Relaxed surfaces of ZrTiMoO7 (P21/c)

Miller indices refer to the conventional cell with roughly a = 17.1 Å, b = 5.3 Å, c = 5.1 Å, beta = 92.5°. A slab's termination, or an adsorbate's site, needn't be the most stable one. Unless it was free, the lattice is the bulk crystal's, which may come from another functional.

A (100) slab (4 Mo, 28 O, 4 Ti and 4 Zr atoms), relaxed in r2SCAN+rVV10:
40
Lattice="5.2431 0 0 0 5.373 0 0 0 29.7691" pbc="T T F"
O 1.619 3.419 7.495
O 4.24 4.64 7.495
O 1.965 0.763 7.84
O 4.587 1.924 7.84
Mo 3.608 0.375 8.567
Mo 0.986 2.311 8.567
O 5.214 0.721 9.844
O 2.592 1.966 9.844
O 0.626 3.395 10.076
O 3.248 4.664 10.076
Ti 2.308 3.123 11.186
Ti 4.93 4.937 11.186
O 3.978 3.46 12.074
O 1.356 4.599 12.074
O 4.669 0.737 12.71
O 2.047 1.95 12.71
Zr 1.289 0.282 13.774
Zr 3.91 2.405 13.774
O 5.191 3.971 14.642
O 2.57 4.089 14.642
O 2.673 1.284 15.127
O 0.052 1.402 15.127
Zr 1.333 2.968 15.995
Zr 3.954 5.091 15.995
O 3.196 3.423 17.059
O 0.574 4.636 17.059
O 3.887 0.774 17.695
O 1.265 1.913 17.695
Ti 0.313 0.436 18.583
Ti 2.935 2.25 18.583
O 1.995 0.709 19.693
O 4.617 1.978 19.693
O 2.651 3.407 19.925
O 0.03 4.652 19.925
Mo 4.257 3.062 21.202
Mo 1.635 4.998 21.202
O 0.656 3.449 21.929
O 3.278 4.61 21.929
O 1.003 0.733 22.274
O 3.624 1.954 22.274

A (100) slab (8 Mo, 56 O, 8 Ti and 8 Zr atoms), relaxed in r2SCAN+rVV10 with the first 44 atoms held:
80
Lattice="5.2431 0 0 0 5.373 0 0 0 46.7219" pbc="T T F"
O 5.192 3.971 14.642
O 2.57 4.089 14.642
O 2.673 1.284 15.128
O 0.051 1.402 15.128
Zr 1.333 2.969 15.994
Zr 3.955 5.091 15.994
O 3.197 3.423 17.058
O 0.575 4.637 17.058
O 3.887 0.774 17.694
O 1.265 1.913 17.694
Ti 0.313 0.437 18.583
Ti 2.935 2.25 18.583
O 1.994 0.71 19.693
O 4.616 1.977 19.693
O 2.653 3.41 19.922
O 0.032 4.65 19.922
Mo 4.261 3.066 21.199
Mo 1.639 4.993 21.199
O 0.668 3.436 21.914
O 3.29 4.623 21.914
O 1.001 0.73 22.269
O 3.622 1.957 22.269
O 2.236 3.416 24.453
O 4.858 4.643 24.453
O 2.569 0.75 24.808
O 5.191 1.937 24.808
Mo 4.22 0.38 25.523
Mo 1.598 2.307 25.523
O 0.584 0.723 26.8
O 3.205 1.963 26.8
O 1.243 3.396 27.029
O 3.864 4.663 27.029
Ti 2.924 3.123 28.139
Ti 0.302 4.936 28.139
O 4.593 3.46 29.028
O 1.972 4.599 29.028
O 0.041 0.736 29.664
O 2.662 1.95 29.664
Zr 1.904 0.282 30.728
Zr 4.526 2.404 30.728
O 0.564 3.971 31.594
O 3.186 4.089 31.594
O 3.289 1.284 32.08
O 0.667 1.402 32.08
O 1.619 3.419 7.495
O 4.24 4.64 7.495
O 1.965 0.763 7.84
O 4.587 1.924 7.84
Mo 3.608 0.375 8.567
Mo 0.986 2.311 8.567
O 5.214 0.721 9.844
O 2.592 1.966 9.844
O 0.626 3.395 10.076
O 3.248 4.664 10.076
Ti 2.308 3.123 11.186
Ti 4.93 4.937 11.186
O 3.978 3.46 12.074
O 1.356 4.599 12.074
O 4.669 0.737 12.71
O 2.047 1.95 12.71
Zr 1.289 0.282 13.774
Zr 3.91 2.405 13.774
Zr 1.948 2.968 32.948
Zr 4.57 5.091 32.948
O 3.812 3.423 34.012
O 1.19 4.636 34.012
O 4.503 0.774 34.648
O 1.881 1.913 34.648
Ti 0.929 0.436 35.536
Ti 3.551 2.25 35.536
O 2.611 0.709 36.646
O 5.232 1.978 36.646
O 3.267 3.407 36.878
O 0.645 4.652 36.878
Mo 4.873 3.062 38.155
Mo 2.251 4.998 38.155
O 1.272 3.449 38.882
O 3.894 4.61 38.882
O 1.619 0.733 39.227
O 4.24 1.954 39.227
